Relaxed crystal structures

RhZn13 (C2/m), relaxed in r2SCAN:
{"group": "C2/m", "cell": {"a": 10.756, "b": 7.438, "c": 5.083, "beta": 101.08}, "sites": [["Rh", "2a", 0, 0, 0], ["Zn", "2c", 0, 0, 0.5], ["Zn", "4i", 0.2232, 0, 0.8643], ["Zn", "4i", 0.3879, 0, 0.5695], ["Zn", "8j", 0.0798, 0.3038, 0.8232], ["Zn", "8j", 0.1799, 0.1817, 0.3021]]}

RhZn2 (Cmcm), relaxed in r2SCAN:
{"group": "Cmcm", "cell": {"a": 3.001, "b": 12.97, "c": 4.143}, "sites": [["Rh", "4c", 0, 0.1016, 0.25], ["Zn", "4c", 0, 0.7671, 0.25], ["Zn", "4c", 0, 0.4354, 0.25]]}

RhZn2 (Cmcm), relaxed in PBE:
{"group": "Cmcm", "cell": {"a": 3.029, "b": 13.163, "c": 4.196}, "sites": [["Rh", "4c", 0, 0.1025, 0.25], ["Zn", "4c", 0, 0.7675, 0.25], ["Zn", "4c", 0, 0.4363, 0.25]]}

PdZn2 (Pnma), relaxed in r2SCAN:
{"group": "Pnma", "cell": {"a": 5.275, "b": 3.96, "c": 8.03}, "sites": [["Pd", "4c", 0.3585, 0.25, 0.1049], ["Zn", "4c", 0.8587, 0.25, 0.0676], ["Zn", "4c", 0.8789, 0.25, 0.7349]]}

NiZn2 (Pnma), relaxed in r2SCAN:
{"group": "Pnma", "cell": {"a": 4.672, "b": 4.125, "c": 7.638}, "sites": [["Ni", "4c", 0.3396, 0.25, 0.1558], ["Zn", "4c", 0.8387, 0.25, 0.019], ["Zn", "4c", 0.8618, 0.25, 0.6776]]}

RhZn2 (I41/amd), relaxed in r2SCAN:
{"group": "I4_1/amd", "origin": 1, "cell": {"a": 3.732, "c": 23.355}, "sites": [["Rh", "8e", 0, 0, 0.0756], ["Zn", "8e", 0, 0, 0.2491], ["Zn", "8e", 0, 0, 0.4116]]}

RhZn2 (Fddd), relaxed in r2SCAN:
{"group": "Fddd", "origin": 1, "cell": {"a": 7.865, "b": 4.578, "c": 9.04}, "sites": [["Rh", "8a", 0, 0, 0], ["Zn", "16e", 0.3306, 0, 0]]}
